Relaxed structures: Pm-3m KMgF3(100) on F-43m AlP(100)

2 cells of KMgF3(100) on 2 of AlP(100), with [01-1] along [001]; the film is strained by −2.2% and −2.2% in the plane and +1.6% along its normal. The learned potential PET-MAD placed the film on the substrate, for up to three pairs of terminations. DFT then relaxed up to 6 Å on each side of the interface, with the rest of the substrate held and the rest of the film rigid, and the same atoms of each slab alone.

The interface (14 Al, 30 F, 10 K, 10 Mg and 14 P atoms), relaxed in r2SCAN+rVV10:
78
Lattice="3.8633 3.8633 0 -3.8633 3.8633 0 0 0 50.4" pbc="T T F"
P -1.929 3.616 6.534
P 1.932 4.116 6.535
Al -1.928 5.798 6.562
Al -3.862 3.863 7.942
Al 0 3.86 7.945
P 0.017 1.929 9.335
P -0.017 5.794 9.332
Al -1.929 5.796 10.71
Al 1.932 5.794 10.685
P -1.932 3.863 12.062
P 1.932 3.863 12.062
Al 0 0 13.428
Al 0 3.863 13.428
P 0 1.932 14.793
P 0 5.795 14.793
Al -1.932 1.932 16.159
Al 1.932 1.932 16.159
P -1.932 3.863 17.525
P 1.932 3.863 17.525
Al 0 0 18.899
Al 0 3.863 18.888
P 0 1.94 20.261
P 0 5.785 20.261
Al -1.931 5.794 21.64
Al 1.931 5.794 21.64
P -2.16 3.863 23.028
P 2.16 3.863 23.028
Al 0 3.862 23.569
F 0 3.857 25.384
Mg -2.033 3.861 25.803
Mg 2.033 3.861 25.803
F -1.929 5.792 25.875
F 1.928 5.792 25.875
F 0 0 26.103
K 0 1.915 27.844
F -1.788 3.86 27.809
F 1.788 3.86 27.809
K 0 5.807 27.843
Mg -1.921 3.86 29.825
Mg 1.92 3.86 29.825
F -1.931 5.792 29.828
F 1.931 5.792 29.828
F 0 7.724 29.775
F 0 3.86 29.889
K 0 1.929 31.838
F -1.932 3.86 31.838
F 1.931 3.86 31.838
K 0 5.792 31.838
Mg -1.932 3.86 33.844
F 0 3.86 33.844
Mg 1.931 3.86 33.844
F -1.932 5.792 33.844
F 1.931 5.792 33.844
F 0 7.724 33.844
K 0 1.929 35.85
F -1.932 3.86 35.85
F 1.931 3.86 35.85
K 0 5.792 35.85
Mg -1.932 3.86 37.856
F 0 3.86 37.856
Mg 1.931 3.86 37.856
F -1.932 5.792 37.856
F 1.931 5.792 37.856
F 0 7.724 37.856
K -0.005 1.924 39.86
F -1.933 3.86 39.865
F 1.93 3.86 39.865
K -0.005 5.787 39.86
Mg -1.934 3.861 41.88
F -0.002 3.861 41.871
Mg 1.93 3.861 41.88
F -1.934 5.792 41.87
F 1.93 5.792 41.87
F -0.002 7.724 41.871
K -0.001 1.928 43.842
K -0.001 5.792 43.842
F -1.934 3.861 43.889
F 1.93 3.861 43.889

The strained slab of Pm-3m KMgF3(100) alone (30 F, 10 K and 10 Mg atoms), relaxed in r2SCAN+rVV10:
50
Lattice="3.8633 3.8633 0 -3.8633 3.8633 0 0 0 32" pbc="T T F"
F 1.927 1.93 6.929
F -0.003 3.86 6.932
F 3.861 3.862 6.93
F 1.926 5.793 6.932
Mg -1.934 3.862 7.053
Mg 1.929 3.862 7.052
K -0.002 1.929 8.956
F -1.935 3.862 9.012
F 1.929 3.86 9.012
K -0.002 5.793 8.955
F -0.002 0.002 11.007
Mg -1.933 3.861 11.019
F -0.001 3.853 11.008
Mg 1.932 3.861 11.018
F -1.928 5.792 11.009
F 1.923 5.792 11.009
K -0.001 1.926 13.021
F -1.932 3.858 13.021
F 1.931 3.858 13.021
K -0.001 5.789 13.021
Mg -1.932 3.858 15.027
F -0.001 3.858 15.027
Mg 1.931 3.858 15.027
F -1.933 5.789 15.027
F 1.931 5.789 15.027
F -0.001 7.721 15.027
K -0.001 1.926 17.033
F -1.932 3.858 17.033
F 1.931 3.858 17.033
K -0.001 5.789 17.033
Mg -1.932 3.858 19.038
F -0.001 3.858 19.038
Mg 1.931 3.858 19.038
F -1.933 5.789 19.038
F 1.931 5.789 19.038
F -0.001 7.721 19.038
K -0.005 1.921 21.043
F -1.934 3.857 21.048
F 1.929 3.857 21.048
K -0.005 5.784 21.043
Mg -1.934 3.858 23.063
F -0.002 3.858 23.053
Mg 1.929 3.858 23.063
F -1.934 5.79 23.052
F 1.929 5.79 23.052
F -0.002 7.721 23.053
K -0.001 1.925 25.024
K -0.001 5.789 25.024
F -1.934 3.858 25.071
F 1.929 3.858 25.071

The interface (14 Al, 30 F, 10 K, 10 Mg and 14 P atoms), relaxed in r2SCAN+rVV10:
78
Lattice="3.8633 3.8633 0 -3.8633 3.8633 0 0 0 51.2" pbc="T T F"
P -1.929 3.616 6.8
P 1.932 4.116 6.8
Al -1.928 5.798 6.828
Al -3.862 3.863 8.208
Al 0 3.86 8.21
P 0.017 1.929 9.601
P -0.017 5.794 9.598
Al -1.929 5.796 10.975
Al 1.932 5.794 10.95
P -1.932 3.863 12.327
P 1.932 3.863 12.327
Al 0 0 13.693
Al 0 3.863 13.693
P 0 1.932 15.059
P 0 5.795 15.059
Al -1.932 1.932 16.425
Al 1.932 1.932 16.425
P -1.932 3.863 17.791
P 1.932 3.863 17.791
Al 0 0 19.162
Al 0 3.864 19.16
P 0 1.933 20.529
P 0 5.794 20.529
Al -1.932 1.932 21.903
Al 1.932 1.932 21.903
P -2.143 3.863 23.315
P 2.142 3.863 23.315
Al 0 3.863 23.935
F 0 3.863 25.788
K 1.931 1.931 26.113
K 1.931 5.795 26.113
F 3.863 3.863 26.312
F -0.006 1.96 28.217
F -1.905 3.868 28.227
F 1.904 3.857 28.227
Mg 3.863 3.863 28.199
F 0.005 5.766 28.217
Mg -0.001 3.863 28.314
K 1.931 1.931 30.242
F 3.863 3.863 30.236
K 1.931 5.794 30.242
F -0.001 3.863 30.278
F -0.001 1.931 32.267
F -1.932 3.863 32.267
Mg -0.001 3.863 32.267
F 1.931 3.863 32.267
Mg 3.863 3.863 32.267
F -0.001 5.794 32.267
K 1.931 1.931 34.273
F -0.001 3.863 34.273
F 3.863 3.863 34.273
K 1.931 5.794 34.273
F -0.001 1.931 36.279
F -1.932 3.863 36.279
Mg -0.001 3.863 36.279
F 1.931 3.863 36.279
Mg 3.863 3.863 36.279
F -0.001 5.794 36.279
K 1.931 1.931 38.284
F -0.001 3.863 38.284
F 3.863 3.863 38.284
K 1.931 5.794 38.284
Mg 0 0.002 40.288
F -0.003 1.933 40.297
F -1.932 3.864 40.298
Mg 0 3.865 40.288
F 1.931 3.864 40.298
F -0.003 5.796 40.297
K 1.93 1.931 42.349
F -0.002 3.863 42.294
F 3.861 3.863 42.294
K 1.93 5.794 42.349
Mg -0.004 3.863 44.252
Mg 3.859 3.863 44.252
F -0.005 1.931 44.374
F -1.936 3.863 44.371
F 1.927 3.862 44.371
F -0.005 5.795 44.374

The strained slab of Pm-3m KMgF3(100) alone (30 F, 10 K and 10 Mg atoms), relaxed in r2SCAN+rVV10:
50
Lattice="3.8633 3.8633 0 -3.8633 3.8633 0 0 0 32" pbc="T T F"
F 0 3.862 6.93
F 0 7.726 6.93
K -1.931 5.793 6.981
K 1.932 5.793 6.981
F 0 1.931 8.947
F -1.931 3.862 8.947
Mg 0 3.862 8.928
F 1.932 3.862 8.947
F 0 5.794 8.947
Mg 0 7.726 8.928
K -1.931 1.93 10.957
F -3.863 3.862 10.95
F 0.001 3.862 10.95
K -1.931 5.794 10.957
F 0.001 1.931 12.962
Mg -3.862 3.863 12.962
F -1.93 3.863 12.962
Mg 0.001 3.863 12.962
F 1.933 3.863 12.962
F 0.001 5.794 12.962
K -1.93 1.931 14.968
F -3.862 3.863 14.968
F 0.001 3.863 14.968
K -1.93 5.794 14.968
F 0.001 1.931 16.974
Mg -3.862 3.863 16.974
F -1.93 3.863 16.974
Mg 0.001 3.863 16.974
F 1.933 3.863 16.974
F 0.001 5.794 16.974
K -1.93 1.931 18.98
F -3.862 3.863 18.98
F 0.001 3.863 18.98
K -1.93 5.794 18.98
Mg 0.002 0.001 20.983
F -0.001 1.932 20.992
F -1.931 3.863 20.994
Mg 0.002 3.865 20.983
F 1.933 3.863 20.994
F -0.001 5.796 20.992
K -1.931 1.931 23.044
F -0.001 3.863 22.989
F 3.863 3.863 22.989
K -1.931 5.794 23.044
Mg -0.002 3.863 24.947
Mg 3.861 3.863 24.947
F -0.004 1.931 25.07
F -1.934 3.862 25.066
F 1.929 3.862 25.066
F -0.004 5.795 25.07

The interface (14 Al, 30 F, 10 K, 10 Mg and 14 P atoms), relaxed in r2SCAN+rVV10:
78
Lattice="3.8633 3.8633 0 -3.8633 3.8633 0 0 0 53.76" pbc="T T F"
P -1.93 3.85 6.574
Al -3.37 3.862 8.266
Al -0.495 3.865 8.27
P 0.002 1.931 9.538
P -0.004 5.797 9.541
Al 1.932 1.963 10.921
Al 1.933 5.763 10.917
P -1.931 3.861 12.258
P 1.931 3.864 12.297
Al 0 0 13.638
Al 0 3.863 13.638
P 0 1.932 15.004
P 0 5.795 15.004
Al -1.932 1.932 16.37
Al 1.932 1.932 16.37
P -1.932 3.863 17.736
P 1.932 3.863 17.736
Al 0 0 19.102
Al 0 3.863 19.102
P 0.003 1.931 20.482
P 0.001 5.795 20.463
Al -1.909 5.791 21.842
Al 1.915 5.791 21.838
P -1.927 3.856 23.229
P 1.932 3.862 23.229
Al 0.003 0.479 24.509
Al 0.003 3.365 24.514
P 0.03 1.917 26.185
F 0.08 0.087 29.021
F 0.078 3.965 29.019
K -1.861 2.027 29.081
K 2.017 2.03 29.07
Mg 0.08 0.094 31.017
F 0.08 2.026 31.038
F -1.852 3.958 31.043
Mg 0.079 3.957 31.016
F 2.011 3.956 31.042
F 0.08 5.889 31.046
F 0.08 0.094 33.044
K -1.851 2.025 33.049
K 2.012 2.025 33.048
F 0.08 3.955 33.044
Mg 0.08 0.093 35.055
F 0.08 2.025 35.055
F -1.851 3.956 35.055
Mg 0.08 3.956 35.055
F 2.012 3.956 35.055
F 0.08 5.888 35.055
F 0.08 0.093 37.061
K -1.851 2.025 37.061
K 2.012 2.025 37.061
F 0.08 3.956 37.061
Mg 0.08 0.093 39.067
F 0.08 2.025 39.067
F -1.851 3.956 39.067
Mg 0.08 3.956 39.067
F 2.012 3.956 39.067
F 0.08 5.888 39.067
F 0.08 0.093 41.073
K -1.851 2.025 41.073
K 2.012 2.025 41.073
F 0.08 3.956 41.073
Mg 0.081 0.095 43.076
F 0.078 2.026 43.085
F -1.851 3.957 43.087
Mg 0.081 3.959 43.076
F 2.012 3.957 43.087
F 0.078 5.889 43.085
F 0.079 0.093 45.082
K -1.852 2.025 45.137
K 2.011 2.025 45.137
F 0.079 3.957 45.082
Mg 0.077 0.093 47.04
Mg 0.077 3.957 47.04
F 0.076 2.025 47.163
F -1.855 3.956 47.159
F 2.008 3.956 47.159
F 0.076 5.888 47.163
